Relaxed crystal structures

LaYTe3 (Cmcm), relaxed in r2SCAN:
{"group": "Cmcm", "cell": {"a": 4.382, "b": 14.325, "c": 10.902}, "sites": [["La", "4c", 0, 0.25, 0.25], ["Y", "4a", 0, 0, 0], ["Te", "4c", 0, 0.9124, 0.25], ["Te", "8f", 0, 0.3556, 0.5625]]}

LaYTe3 (Pnma), relaxed in r2SCAN:
{"group": "Pnma", "cell": {"a": 12.266, "b": 4.467, "c": 11.887}, "sites": [["Y", "4c", 0.987, 0.25, 0.3121], ["La", "4c", 0.3023, 0.25, 0.4959], ["Te", "4c", 0.0405, 0.25, 0.8692], ["Te", "4c", 0.8882, 0.25, 0.5558], ["Te", "4c", 0.2294, 0.25, 0.2015]]}
